Relaxed point defects in MgZnS2 (P-4m2)

Each is one defect in a periodic cell, named by the atoms that it adds and removes. Nearby atoms may have rearranged, and its site needn't be the most stable one. Unless it was free, the lattice is the bulk crystal's, which may come from another functional.

P in place of one S atom (Mg12PS23Zn12, charge +1), relaxed in r2SCAN:
48
Lattice="-3.8998 -7.7996 -5.548 3.8998 -7.7996 5.548 -7.7996 3.8998 5.548" pbc="T T T"
S -3.918 -8.727 -3.879
P -3.909 -6.482 -3.897
Zn -5.866 -5.905 -2.699
Zn -1.896 -9.538 -2.632
S -1.998 -11.66 -1.549
S -2.022 -3.922 -1.523
S -5.845 -3.918 -1.441
S -5.96 -7.736 -1.24
S -1.854 -7.735 -1.215
Mg -3.89 -11.696 -0.015
Mg -7.787 -3.891 0.022
Mg -3.915 -3.898 0.025
Mg -3.915 -7.754 0.074
Mg -7.903 -7.769 0.152
S -0.016 -9.992 1.413
S -3.859 -9.752 1.426
S -0.04 -5.835 1.444
S -7.847 -5.789 1.535
S -3.954 -5.811 1.513
S -7.774 -1.952 1.494
S -3.864 -1.926 1.454
Zn -5.786 -9.738 2.709
Zn -1.942 -9.794 2.771
Zn -5.882 -5.849 2.843
Zn -2.001 -5.81 2.778
Zn -9.729 -2.062 2.798
Zn -5.806 -1.97 2.768
Zn -2.028 -1.742 2.884
S -5.711 -11.732 3.95
S 1.813 -7.85 3.901
S -1.948 -7.804 4.036
S -1.891 -3.807 4.023
S -5.852 -7.857 4.106
S -5.832 -3.888 4.135
S -5.816 0.027 4.073
Mg -7.833 -0.372 5.215
Mg -7.852 -7.986 5.435
Mg -3.873 -7.843 5.526
Mg -0.013 -7.809 5.511
Mg -3.833 -3.877 5.507
Mg -7.695 -4.016 5.695
S -3.874 -5.862 6.935
S 0.051 -5.869 6.955
S -3.903 -1.978 7.036
Zn -5.839 -5.934 8.194
Zn -1.907 -5.881 8.203
Zn -5.888 -1.922 8.258
Mg -3.91 -3.824 10.529

P in place of one S atom (Mg12PS23Zn12, charge +3), loosely relaxed in r2SCAN:
48
Lattice="-3.8998 -7.7996 -5.548 3.8998 -7.7996 5.548 -7.7996 3.8998 5.548" pbc="T T T"
Zn -2.052 -9.575 -2.746
Zn -6.39 -5.924 -2.603
Zn -2.131 -5.525 -2.381
S -5.735 -3.99 -1.621
S -2.039 -11.565 -1.482
S -5.944 -7.804 -1.459
S -2.032 -7.617 -1.417
S -1.951 -3.62 -1.288
Mg -7.73 -4.122 -0.227
Mg -11.435 -4.044 -0.167
Mg -0.162 -11.212 -0.142
Mg -4.01 -7.759 0.017
Mg -3.941 -3.896 0.046
Mg -0.116 -7.637 0.094
Mg 0.01 -3.796 0.141
S -7.764 -2.175 1.226
S -3.969 -9.711 1.455
S -0.023 -9.602 1.537
S -7.876 -5.869 1.482
S -3.941 -5.838 1.506
S -0.023 -5.742 1.548
S -4.044 -1.944 1.457
S -0.072 -1.801 1.519
Zn -5.912 -5.367 2.469
Zn -5.883 -10.046 2.703
Zn -2.037 -9.736 2.738
Zn -2.072 -1.939 2.745
Zn -1.962 -5.787 2.845
Zn 1.935 -5.783 2.827
Zn -5.732 -1.972 3.009
S -5.718 -12.018 3.847
S -1.954 -7.806 4.036
S -2.043 -3.838 4.098
S -5.913 -0.025 4.133
S 2.085 -7.688 4.159
S -5.949 -3.919 4.193
S -6.036 -8.577 4.742
Mg 0.039 -7.883 5.435
Mg -3.792 -7.837 5.531
Mg -0.088 -3.838 5.519
Mg -3.931 -3.917 5.595
Mg -3.95 -0.057 5.602
P -6.013 -9.888 6.469
S -0.055 -5.91 6.809
S -3.99 -5.935 6.938
S -3.934 -1.969 7.061
Zn -1.998 -6.096 8.106
Zn -5.829 -5.68 8.337

P in place of one S atom (Mg12PS23Zn12, atomic moments summing to 0.5 μB), relaxed in r2SCAN:
48
Lattice="-3.8998 -7.7996 -5.548 3.8998 -7.7996 5.548 -7.7996 3.8998 5.548" pbc="T T T"
Zn -5.857 -5.844 -2.732
Zn -1.935 -5.83 -2.74
S -1.98 -11.683 -1.517
S -5.866 -7.812 -1.421
S -1.911 -7.793 -1.406
S -5.871 -3.873 -1.415
S -1.926 -3.872 -1.412
Mg -7.802 -7.79 0.027
Mg -3.894 -7.787 0
Mg -7.813 -3.87 0.034
Mg -3.901 -3.886 0.007
Mg 0.01 -3.85 0.037
S -3.876 -9.751 1.434
S 0.012 -9.844 1.441
S -0.007 -5.846 1.436
S 0.007 -1.842 1.449
S -7.79 -5.832 1.466
S -3.894 -5.839 1.459
S -7.765 -1.934 1.499
S -3.889 -1.939 1.467
P 0.001 -13.639 1.581
Zn -5.825 -9.751 2.735
Zn -1.939 -9.761 2.771
Zn -1.943 -5.851 2.775
Zn -9.738 -5.786 2.77
Zn -5.835 -5.842 2.776
Zn -5.821 -1.933 2.804
Zn -1.941 -1.932 2.778
S 1.904 -7.804 4.049
S -5.825 -11.686 4.065
S -5.8 -7.812 4.065
S -1.938 -7.804 4.079
S -5.831 -3.901 4.101
S -1.929 -3.895 4.086
S -5.847 0.021 4.125
Mg -7.797 -7.825 5.404
Mg -3.877 -3.901 5.543
Mg -3.876 -7.813 5.558
Mg -0.007 -7.793 5.56
Mg -7.764 -3.936 5.577
Mg 0.013 -3.914 5.551
S -3.891 -5.851 6.997
S -0.01 -5.851 7.016
S -3.9 -1.956 7.006
Zn -5.837 -5.881 8.313
Zn -1.944 -5.855 8.319
Zn -5.864 -1.951 8.293
Mg -3.917 -3.859 10.963

P in place of one S atom (Mg12PS23Zn12, charge +2, atomic moments summing to 0.5 μB), relaxed in r2SCAN:
48
Lattice="-3.8998 -7.7996 -5.548 3.8998 -7.7996 5.548 -7.7996 3.8998 5.548" pbc="T T T"
Zn -2.01 -9.618 -2.795
Zn -6.348 -5.843 -2.508
S -2.109 -11.619 -1.551
S -5.855 -7.788 -1.476
S -1.986 -7.695 -1.484
S -5.826 -3.891 -1.494
S -1.897 -3.856 -1.484
Mg -0.283 -11.296 -0.149
Mg -3.839 -3.914 -0.051
Mg -3.923 -7.76 -0.006
Mg -0.078 -7.689 0.019
Mg -7.769 -3.922 0.014
Mg -7.748 -7.85 0.069
S -3.859 -1.978 1.425
S -0.013 -1.845 1.421
S -3.994 -9.703 1.485
S -0.083 -9.641 1.494
S -7.798 -5.873 1.504
S -3.902 -5.826 1.468
S -0.074 -5.768 1.459
S -7.532 -2.057 1.542
Zn -5.843 -5.354 2.502
Zn 1.866 -5.822 2.742
Zn -1.942 -1.941 2.726
Zn -9.521 -1.849 2.745
Zn -5.903 -10.013 2.777
Zn -2.049 -9.693 2.777
Zn 1.915 -9.73 2.753
Zn -1.962 -5.788 2.833
Zn -5.661 -1.982 2.895
S 1.853 -7.771 4.024
S -5.773 -11.922 4.06
S -2.042 -7.768 4.092
S -1.999 -3.837 4.102
S -5.847 -3.917 4.221
S -5.781 -0.045 4.155
S -6.019 -8.534 4.773
Mg -0.054 -7.854 5.502
Mg -3.873 -3.915 5.617
Mg -0.079 -3.84 5.551
Mg -7.774 0.064 5.557
Mg -3.798 -7.883 5.73
P -6.973 -9.624 6.346
S -0.046 -5.867 6.911
S -3.928 -5.879 7.024
S -3.924 -1.97 7.085
Zn -1.965 -6.013 8.277
Mg -3.952 -4.001 10.856

P in place of one S atom (Mg24PS47Zn24, charge -1), relaxed in r2SCAN:
96
Lattice="0 7.7996 11.0961 7.7996 -11.6994 0 7.7996 11.6994 0" pbc="T T T"
Mg 3.895 -3.894 0.002
Mg 7.795 -3.872 -0.001
Mg 11.697 -3.895 0.002
Mg 3.876 0.017 0.013
Mg 7.795 0.014 0
Mg 11.714 0.016 0.014
Mg 3.878 3.881 0.006
Mg 11.716 3.881 0.008
P 7.798 -9.75 1.4
S 7.796 -5.804 1.445
S 3.889 5.848 1.447
S 7.796 5.835 1.444
S 11.703 5.85 1.447
S 3.897 -1.946 1.459
S 7.797 -1.927 1.461
S 11.697 -1.948 1.461
S 3.922 1.951 1.472
S 7.799 1.954 1.458
S 11.676 1.951 1.471
S 7.798 9.706 1.457
Zn 1.855 1.949 2.699
Zn 13.745 1.953 2.704
Zn 5.862 -5.867 2.776
Zn 9.73 -5.867 2.774
Zn 5.844 -1.944 2.782
Zn 9.751 -1.944 2.783
Zn 5.848 1.954 2.77
Zn 9.751 1.953 2.769
Zn 5.84 5.845 2.758
Zn 9.752 5.844 2.757
Zn 5.86 9.768 2.786
Zn 9.736 9.768 2.785
S 5.844 -3.898 4.094
S 9.746 -3.897 4.094
S 1.972 -0.01 4.114
S 5.853 0.005 4.103
S 9.742 0.005 4.104
S 13.628 -0.009 4.114
S 1.968 3.912 4.104
S 5.853 3.906 4.093
S 9.738 3.905 4.094
S 13.627 3.914 4.109
S 5.847 7.79 4.088
S 9.745 7.79 4.087
Mg 7.798 -7.807 5.515
Mg 7.795 -3.902 5.547
Mg 3.896 3.908 5.54
Mg 11.694 3.907 5.54
Mg 3.897 7.805 5.542
Mg 7.795 7.81 5.542
Mg 11.692 7.805 5.543
Mg 7.799 11.697 5.52
Mg 3.898 -0.007 5.556
Mg 7.797 -0.004 5.561
Mg 11.699 -0.007 5.554
Mg 7.795 3.916 5.55
S 7.794 -5.86 6.989
S 7.797 -1.956 7.009
S 3.892 1.959 6.992
S 7.798 1.963 6.996
S 11.703 1.957 6.992
S 3.909 5.854 6.995
S 7.796 5.865 7.008
S 11.682 5.854 6.994
S 3.887 9.743 7.01
S 11.707 9.743 7.013
S 7.798 9.752 7.006
S 7.798 13.644 6.992
Zn 9.74 -1.956 8.348
Zn 5.837 1.962 8.308
Zn 9.759 1.961 8.31
Zn 1.95 5.845 8.301
Zn 13.641 5.846 8.303
Zn 5.843 5.863 8.324
Zn 9.748 5.862 8.325
Zn 5.843 9.75 8.317
Zn 9.753 9.752 8.32
Zn 5.853 13.646 8.312
Zn 9.745 13.647 8.314
Zn 5.855 -1.953 8.35
S 5.835 0.028 9.614
S 9.76 0.026 9.612
S 1.951 3.896 9.634
S 5.845 3.911 9.638
S 9.748 3.911 9.639
S 13.643 3.894 9.633
S 1.959 7.769 9.617
S 5.84 7.806 9.648
S 9.751 7.807 9.649
S 13.632 7.772 9.618
S 5.84 11.7 9.639
S 9.754 11.702 9.642
Mg 7.798 0.01 11.088
Mg 7.796 11.689 11.086
Mg 7.796 15.587 11.088
Mg 7.795 19.485 11.091

Li in place of one Mg atom (LiMg11S24Zn12, charge +1), relaxed in r2SCAN:
48
Lattice="-3.8998 -7.7996 -5.548 3.8998 -7.7996 5.548 -7.7996 3.8998 5.548" pbc="T T T"
Zn -6.113 -5.921 -2.851
S -2.047 -11.471 -1.498
S -5.859 -7.804 -1.495
S -5.793 -3.993 -1.548
S -1.907 -7.798 -1.427
S -1.903 -3.985 -1.396
Mg -7.749 -3.934 -0.076
Mg -7.782 -7.799 0.006
Mg -3.92 -7.765 -0.022
Li -11.403 -4.15 0.027
Mg -3.929 -3.951 0.009
Mg 0.077 -3.938 0.126
S -0.733 -13.88 0.784
S -3.903 -9.708 1.439
S -7.758 -5.828 1.435
S -3.85 -1.979 1.424
S -7.682 -1.944 1.382
S -0.01 -9.879 1.455
S -3.87 -5.863 1.476
S 0.063 -5.931 1.545
S -0.015 -1.974 1.459
Zn -9.756 -5.751 2.646
Zn -5.828 -9.759 2.788
Zn -1.997 -9.807 2.773
Zn -1.928 -5.858 2.805
Zn -5.829 -5.843 2.778
Zn 1.993 -5.621 2.844
Zn -1.908 -1.986 2.773
Zn -5.748 -1.947 2.772
Zn -9.157 -2.012 3.066
S -5.806 -11.655 4.105
S -1.847 -7.854 4.07
S -5.815 -7.789 4.105
S -5.86 -3.89 4.095
S -2 -3.914 4.111
S -5.859 -0.028 4.121
S 2.188 -7.098 4.749
Mg -7.875 -7.794 5.352
Mg -3.818 -7.765 5.486
Mg -7.748 -3.964 5.612
Mg -3.936 -3.855 5.575
Mg -0.056 -3.863 5.555
Mg -0.029 -7.747 5.678
S -3.925 -5.845 7.012
S -0.257 -5.791 7.03
S -3.905 -1.924 7.051
Zn -5.842 -6.384 8.013
Zn -2.054 -5.813 8.471

Li in place of one Mg atom (LiMg11S24Zn12, charge +3), relaxed in r2SCAN:
48
Lattice="-3.8998 -7.7996 -5.548 3.8998 -7.7996 5.548 -7.7996 3.8998 5.548" pbc="T T T"
Zn -6.144 -5.911 -2.793
S -2.073 -11.485 -1.518
S -5.856 -7.805 -1.512
S -5.813 -3.983 -1.539
S -1.899 -7.798 -1.435
S -1.905 -3.98 -1.382
Mg -3.908 -7.761 -0.051
Mg -7.76 -3.909 -0.077
Mg -7.777 -7.805 -0.017
Mg -3.928 -3.964 -0.004
Mg 0.051 -7.865 0.074
Mg 0.073 -3.963 0.124
Li -11.309 -4.096 0.163
S -0.815 -13.761 0.76
S -0.012 -9.888 1.444
S -3.883 -9.699 1.44
S -7.758 -5.836 1.42
S -7.689 -1.936 1.379
S -3.848 -5.879 1.48
S -3.859 -2.016 1.458
S -0.014 -1.995 1.501
S 0.075 -5.945 1.563
Zn -5.805 -5.829 2.734
Zn -9.703 -5.727 2.662
Zn -5.801 -9.761 2.752
Zn -1.972 -9.805 2.764
Zn -1.91 -5.881 2.81
Zn -5.774 -1.98 2.78
Zn -1.927 -1.998 2.792
Zn -9.151 -1.997 3.077
S -5.847 -11.663 4.076
S -1.829 -7.871 4.08
S -5.782 -7.795 4.055
S -5.871 -3.921 4.089
S -2.017 -3.93 4.101
S -5.864 -0.044 4.117
S 2.186 -7.05 4.818
Mg -7.826 -7.703 5.279
Mg -3.807 -7.759 5.484
Mg -3.951 -3.866 5.57
Mg -0.087 -3.849 5.551
Mg -0.066 -7.79 5.726
S -3.948 -5.845 7.011
S -0.269 -5.776 7.038
S -3.884 -1.927 7.049
Zn -5.853 -6.41 8.01
Zn -5.781 -1.735 8.338
Zn -2.098 -5.862 8.45

Li in place of one Mg atom (LiMg23S48Zn24, charge -1), relaxed in r2SCAN:
96
Lattice="0 7.7996 11.0961 7.7996 -11.6994 0 7.7996 11.6994 0" pbc="T T T"
Mg 7.798 -7.852 0.017
Mg 3.887 -3.892 0.001
Mg 7.798 -3.905 0.001
Mg 11.707 -3.893 0.002
Mg 7.798 -0.003 0.001
Mg 3.889 3.891 0.001
Mg 7.798 3.905 0.001
Mg 11.705 3.891 0
Mg 7.798 7.853 0.019
Li 7.799 11.697 0.002
S 7.799 -9.779 1.446
S 7.798 -5.857 1.447
S 7.799 5.857 1.448
S 7.798 -1.953 1.458
S 3.893 -1.949 1.46
S 11.703 -1.95 1.46
S 3.895 1.946 1.456
S 11.702 1.947 1.457
S 7.799 1.951 1.454
S 3.9 5.848 1.453
S 11.698 5.849 1.452
S 7.799 9.778 1.45
Zn 1.902 1.948 2.749
Zn 13.695 1.947 2.748
Zn 5.853 -5.854 2.774
Zn 9.743 -5.855 2.773
Zn 5.837 -1.952 2.77
Zn 9.759 -1.952 2.77
Zn 5.838 1.951 2.765
Zn 9.758 1.951 2.765
Zn 5.854 5.854 2.774
Zn 9.744 5.854 2.773
Zn 5.895 9.753 2.754
Zn 9.701 9.752 2.755
S 5.851 -3.901 4.095
S 9.746 -3.902 4.094
S 1.951 0.002 4.1
S 5.852 0.003 4.091
S 9.743 0.003 4.091
S 13.644 0.001 4.099
S 1.951 3.902 4.097
S 5.852 3.899 4.094
S 9.744 3.899 4.095
S 13.645 3.901 4.096
S 5.847 7.794 4.101
S 9.75 7.793 4.1
Mg 3.894 -0.005 5.544
Mg 11.7 -0.004 5.544
Mg 3.896 3.902 5.547
Mg 11.699 3.903 5.547
Mg 15.597 3.9 5.549
Mg 7.798 7.798 5.546
Mg 7.797 11.693 5.541
Mg 7.798 -3.903 5.559
Mg 7.797 -0.003 5.554
Mg 7.798 3.905 5.552
Mg 3.899 7.797 5.551
Mg 11.697 7.797 5.551
S 7.799 -5.857 6.997
S 7.799 -1.947 6.998
S 3.901 1.949 7
S 11.694 1.949 7
S 7.798 1.956 7.005
S 3.903 5.846 6.999
S 11.695 5.847 7
S 7.798 5.853 7.01
S 3.902 9.75 6.997
S 7.798 9.745 7.008
S 11.697 9.749 6.999
S 7.798 13.64 7.005
Zn 5.85 -1.996 8.348
Zn 9.749 -1.998 8.346
Zn 5.845 1.942 8.33
Zn 9.751 1.942 8.33
Zn 1.946 5.893 8.344
Zn 5.841 5.856 8.325
Zn 9.756 5.857 8.325
Zn 13.653 5.893 8.346
Zn 5.844 9.743 8.322
Zn 9.753 9.742 8.322
Zn 5.846 13.657 8.327
Zn 9.749 13.658 8.327
S 5.85 -0.002 9.639
S 9.746 -0.003 9.638
S 1.945 3.902 9.639
S 5.846 3.901 9.644
S 9.75 3.902 9.643
S 13.651 3.901 9.64
S 1.92 7.797 9.648
S 13.678 7.798 9.649
S 5.847 11.698 9.642
S 9.748 11.697 9.641
S 5.843 7.8 9.652
S 9.753 7.8 9.653
Mg 3.846 7.797 11.078
Mg 11.75 7.797 11.079

One interstitial H atom (HMg12S24Zn12, charge +1), loosely relaxed in r2SCAN:
49
Lattice="-3.8998 -7.7996 -5.548 3.8998 -7.7996 5.548 -7.7996 3.8998 5.548" pbc="T T T"
H -3.262 -5.945 -3.414
Zn -6.094 -5.865 -2.694
S -1.981 -11.697 -1.477
S -5.851 -3.914 -1.456
S -5.852 -7.803 -1.449
S -1.916 -7.798 -1.43
S -1.913 -3.88 -1.426
Mg -7.798 -7.811 0.018
Mg -3.907 -7.776 0.016
Mg -7.797 -3.925 0
Mg -3.905 -3.925 0.01
Mg 0.041 -7.833 0.063
Mg 0.042 -3.867 0.071
S -0.379 -13.665 1.248
S -3.908 -9.746 1.433
S -3.853 -1.954 1.429
S -7.687 -1.942 1.423
S -0.02 -9.79 1.479
S -7.781 -5.853 1.46
S -0.001 -5.852 1.454
S -3.893 -5.847 1.468
S 0.024 -1.91 1.486
Zn -1.992 -9.762 2.771
Zn -5.849 -9.746 2.751
Zn -9.712 -5.858 2.758
Zn -1.942 -5.855 2.779
Zn -5.834 -5.84 2.777
Zn -1.94 -1.95 2.776
Zn -5.735 -1.944 2.788
Zn -9.094 -1.934 3.167
S -5.834 -11.692 4.083
S -5.834 -7.804 4.085
S -1.957 -7.814 4.07
S 1.908 -7.811 4.062
S -5.852 -3.893 4.096
S -1.959 -3.898 4.078
S -5.849 0.001 4.107
Mg -7.809 -7.703 5.445
Mg -3.887 -7.767 5.527
Mg -0.028 -7.809 5.532
Mg -3.894 -3.892 5.542
Mg -0.027 -3.891 5.535
S -0.102 -5.853 6.975
S -3.926 -5.845 6.995
S -3.901 -1.957 7.009
Zn -2.006 -5.857 8.327
Zn -5.855 -5.841 8.286
Zn -5.847 -1.952 8.306
Mg -3.922 -4.013 10.978

One interstitial H atom (HMg12S24Zn12, charge -1), relaxed in r2SCAN:
49
Lattice="-3.8998 -7.7996 -5.548 3.8998 -7.7996 5.548 -7.7996 3.8998 5.548" pbc="T T T"
Zn -1.904 -9.719 -2.66
Zn -5.906 -5.918 -2.737
S -1.93 -7.721 -1.503
S -5.853 -3.932 -1.46
S -1.824 -11.695 -1.372
S -5.853 -7.859 -1.415
S -1.939 -3.824 -1.393
Mg -3.82 -11.743 0.005
Mg -3.829 -7.821 -0.042
Mg -0.036 -7.8 -0.03
Mg -7.799 -3.943 -0.008
Mg -3.905 -3.92 0.003
Mg 0.005 -3.939 0.045
Mg -0.03 -0.072 0.015
S -3.904 -9.779 1.427
S -7.816 -5.881 1.437
S -3.867 -5.873 1.44
S -0.143 -13.761 1.457
S -0.068 -9.69 1.498
S 0.007 -5.881 1.5
S -7.65 -2.056 1.461
S -3.861 -1.979 1.481
S 0.047 -1.999 1.504
Zn -9.748 -1.441 2.361
Zn -5.871 -9.79 2.705
Zn -5.844 -5.877 2.703
Zn -1.999 -9.723 2.813
Zn 1.91 -9.715 2.769
Zn -1.952 -5.913 2.822
Zn -5.786 -2.007 2.828
Zn -1.907 -1.996 2.793
Zn 1.953 -5.822 2.851
S -5.86 -7.834 3.933
S -5.866 -11.697 4.11
S 1.901 -7.79 4.139
S -5.824 -3.973 4.109
S -1.903 -3.942 4.125
S -5.848 -0.036 4.126
S -2.082 -7.817 4.189
Mg -3.874 -3.944 5.548
Mg -0.075 -7.826 5.569
Mg -3.901 -0.044 5.577
Mg -7.567 -7.827 5.697
Mg -4.158 -7.84 5.691
H -5.86 -7.952 6.747
S -0.044 -5.879 7.035
S -3.949 -2.002 6.996
S -3.89 -5.82 7.057
Zn -1.969 -5.863 8.364

One interstitial H atom (HMg12S24Zn12, atomic moments summing to 0.6 μB), loosely relaxed in r2SCAN:
49
Lattice="-3.8998 -7.7996 -5.548 3.8998 -7.7996 5.548 -7.7996 3.8998 5.548" pbc="T T T"
Zn -5.887 -5.865 -2.747
S -1.933 -11.694 -1.45
S -1.945 -7.746 -1.476
S -5.856 -7.817 -1.445
S -5.85 -3.908 -1.447
S -1.953 -3.883 -1.428
Mg -3.881 -11.713 0.005
Mg -3.889 -7.799 -0.011
Mg -0.008 -7.795 -0.003
Mg -7.801 -3.931 -0.004
Mg -3.908 -3.912 0.016
Mg -0.001 -3.907 0.026
Mg -0.015 -0.04 -0.008
S -0.074 -13.694 1.446
S -3.896 -9.755 1.446
S -0.018 -9.741 1.465
S -7.792 -5.864 1.461
S -3.897 -5.861 1.462
S -0.006 -5.858 1.469
S -7.726 -2 1.467
S -3.884 -1.96 1.466
S 0.016 -1.96 1.482
Zn -9.754 -1.871 2.697
Zn -5.838 -9.765 2.771
Zn -1.962 -9.749 2.785
Zn 1.934 -9.739 2.783
Zn -5.841 -5.852 2.772
Zn -1.953 -5.866 2.789
Zn -9.726 -5.828 2.801
Zn 1.948 -5.846 2.781
Zn -5.799 -1.961 2.814
Zn -1.937 -1.969 2.786
S -5.854 -11.706 4.101
S -5.853 -7.81 4.075
S -1.976 -7.809 4.11
S 1.927 -7.792 4.11
S -5.84 -3.918 4.109
S -1.942 -3.915 4.112
S -5.849 -0.007 4.12
Mg -7.777 -7.809 5.573
Mg -3.937 -7.825 5.582
Mg -0.024 -7.808 5.561
Mg -3.893 -3.92 5.565
Mg -3.897 -0.022 5.571
H -5.861 -8.233 6.9
S -3.906 -5.862 7.024
S -0.019 -5.859 7.019
S -3.898 -1.971 7.019
Zn -1.96 -5.859 8.337

One interstitial Na atom (Mg12NaS24Zn12, charge -1), relaxed in r2SCAN:
49
Lattice="-3.8998 -7.7996 -5.548 3.8998 -7.7996 5.548 -7.7996 3.8998 5.548" pbc="T T T"
Zn -5.934 -5.967 -2.823
Zn -1.903 -9.911 -2.565
S -5.734 -3.946 -1.594
S -1.862 -11.835 -1.376
S -5.863 -7.828 -1.399
S -1.958 -7.989 -1.305
S -1.879 -3.747 -1.318
Mg -7.605 -3.932 -0.164
Mg -3.854 -11.744 0.008
Mg -7.811 -7.799 0.037
Mg -3.901 -7.837 0.041
Mg -3.869 -3.863 -0.025
S -0.277 -13.821 1.314
S -7.473 -2.044 1.316
S -0.088 -9.706 1.422
S -7.846 -5.799 1.427
S -3.891 -5.819 1.404
S -0.01 -5.841 1.442
S -3.957 -9.813 1.469
S -3.786 -1.926 1.458
S 0.112 -1.935 1.498
Na -9.734 -3.448 1.767
Zn -1.991 -9.706 2.745
Zn -5.855 -5.797 2.681
Zn -5.903 -9.784 2.76
Zn -1.963 -5.865 2.756
Zn 1.921 -5.873 2.757
Zn -5.716 -1.974 2.776
Zn -1.857 -1.936 2.774
S -5.879 -7.764 3.892
S 1.78 -7.832 3.986
S -2.067 -7.783 4.096
S -5.804 -3.917 4.097
S -1.884 -3.906 4.065
S -5.823 -0.008 4.101
S -5.879 -11.678 4.191
Mg 3.666 -7.914 5.413
Mg -0.106 -7.802 5.534
Mg -7.784 -3.886 5.527
Mg -3.836 -3.905 5.511
Mg -7.598 -7.863 5.634
Mg -4.086 -7.809 5.569
Mg -7.737 0.018 5.586
S -0.102 -5.872 7.019
S -3.856 -5.789 7.007
S -3.94 -1.98 6.983
Zn -5.796 -8.42 7.509
Zn -5.906 -5.866 8.212
Zn -1.986 -5.821 8.372

One interstitial Na atom (Mg12NaS24Zn12, atomic moments summing to 0.5 μB), relaxed in r2SCAN:
49
Lattice="-3.8998 -7.7996 -5.548 3.8998 -7.7996 5.548 -7.7996 3.8998 5.548" pbc="T T T"
Zn -5.862 -5.908 -2.802
Zn -1.951 -9.97 -2.581
S -5.739 -3.915 -1.556
S -1.936 -11.883 -1.394
S -5.85 -7.808 -1.436
S -1.888 -3.793 -1.384
S -1.965 -8.075 -1.268
Mg -7.636 -3.914 -0.158
Mg -3.919 -7.855 0.047
Mg -7.798 -7.787 0.009
Mg -3.864 -3.893 -0.016
S -7.647 -1.964 1.345
S -0.075 -13.693 1.384
S -0.011 -9.738 1.449
S -7.856 -5.802 1.437
S -3.907 -5.843 1.414
S -0.017 -5.841 1.415
S -3.852 -1.945 1.442
S -3.949 -9.811 1.493
S 0.062 -1.915 1.474
Na -9.713 -3.609 1.812
Zn -1.96 -9.714 2.729
Zn -5.864 -5.804 2.7
Zn -1.96 -5.847 2.735
Zn -5.893 -9.772 2.778
Zn -5.785 -1.949 2.77
Zn -1.913 -1.936 2.767
S -5.878 -7.764 3.969
S 1.832 -7.811 4.025
S -2.007 -7.779 4.063
S -5.837 -3.896 4.073
S -1.919 -3.9 4.057
S -5.825 0.001 4.085
S -5.868 -11.688 4.166
Mg 3.729 -7.833 5.432
Mg -7.728 -7.789 5.54
Mg -0.08 -7.802 5.538
Mg -3.982 -7.747 5.504
Mg -7.785 -3.909 5.537
Mg -3.872 -3.886 5.501
Mg -0.012 -3.934 5.565
Mg -7.736 0.026 5.564
S -0.028 -5.873 7.021
S -3.858 -5.797 6.997
S -3.92 -1.96 6.98
Zn -5.809 -8.594 7.594
Zn -5.851 -5.834 8.267
Zn -1.951 -5.831 8.347
Zn -5.879 -1.999 8.254

One interstitial Na atom (Mg24NaS48Zn24, charge +1), relaxed in r2SCAN:
97
Lattice="0 7.7996 11.0961 7.7996 -11.6994 0 7.7996 11.6994 0" pbc="T T T"
Mg 3.899 -3.908 0.007
Mg 7.804 -3.905 0.006
Mg 11.696 -3.908 0.007
Mg 7.857 -0.006 0.011
Mg 11.646 -0.006 0.013
Mg 7.801 3.897 0.002
Mg 11.696 3.895 0.002
Mg 7.804 7.793 0.009
Na 1.959 0.001 1.406
S 3.89 1.921 1.45
S 7.821 -9.775 1.455
S 7.804 -5.857 1.461
S 7.797 -1.954 1.46
S 11.705 -1.955 1.46
S 3.888 -1.922 1.452
S 7.797 1.942 1.454
S 11.71 1.942 1.456
S 3.906 5.838 1.463
S 7.802 5.847 1.46
S 11.708 5.847 1.46
S 7.821 9.779 1.457
Zn 5.858 -5.853 2.78
Zn 9.755 -5.793 2.761
Zn 5.861 -1.946 2.786
Zn 9.751 -1.946 2.779
Zn 5.864 1.939 2.783
Zn 9.755 1.928 2.767
Zn 13.648 1.946 2.784
Zn 5.855 5.844 2.781
Zn 9.755 5.781 2.755
Zn 5.843 9.751 2.786
Zn 1.964 2.158 2.917
Zn 9.756 9.551 2.924
S 5.85 -3.898 4.091
S 9.749 -3.883 4.104
S 1.955 0.011 4.087
S 5.857 -0.003 4.098
S 9.751 -0.007 4.094
S 13.649 -0.001 4.095
S 5.844 3.888 4.09
S 9.753 3.862 4.084
S 13.664 3.894 4.094
S 5.85 7.799 4.091
S 1.956 4.015 4.182
S 9.751 7.681 4.165
Mg 7.806 3.861 5.536
Mg 11.7 3.864 5.535
Mg 7.797 -3.895 5.553
Mg 3.915 0.016 5.553
Mg 7.81 -0.01 5.557
Mg 11.693 -0.01 5.555
Mg 3.941 3.92 5.602
Mg 15.568 3.918 5.601
Mg 3.902 7.808 5.553
Mg 7.765 7.777 5.582
Mg 11.734 7.776 5.584
Mg 7.79 11.72 5.551
S 7.806 -5.828 7.038
S 7.804 -1.958 7.022
S 7.798 1.933 7.015
S 11.704 1.934 7.01
S 3.9 1.951 7.014
S 7.813 5.808 6.988
S 11.69 5.807 6.99
S 3.899 5.875 7.038
S 3.892 9.744 7.023
S 7.818 9.764 6.976
S 11.68 9.761 6.978
S 7.802 13.652 7.018
Zn 5.824 -1.908 8.281
Zn 9.746 -1.947 8.345
Zn 5.851 1.947 8.332
Zn 9.753 1.945 8.323
Zn 5.88 5.799 8.294
Zn 9.749 5.822 8.322
Zn 13.624 5.796 8.295
Zn 5.873 9.795 8.276
Zn 9.746 9.758 8.322
Zn 5.845 13.646 8.332
Zn 9.753 13.648 8.334
Zn 1.954 5.851 8.357
S 6.006 7.801 9.536
S 13.503 7.797 9.539
S 5.848 -0.004 9.648
S 9.751 7.791 9.609
S 5.853 11.694 9.648
S 9.748 11.699 9.646
S 9.751 -0.003 9.654
S 1.952 3.9 9.656
S 5.848 3.895 9.658
S 9.75 3.886 9.652
S 13.654 3.892 9.66
S 1.954 7.804 9.732
Mg 4.141 7.798 10.941
Mg 15.368 7.803 10.946
Mg 7.799 0.004 11.094
Mg 3.901 11.7 11.094
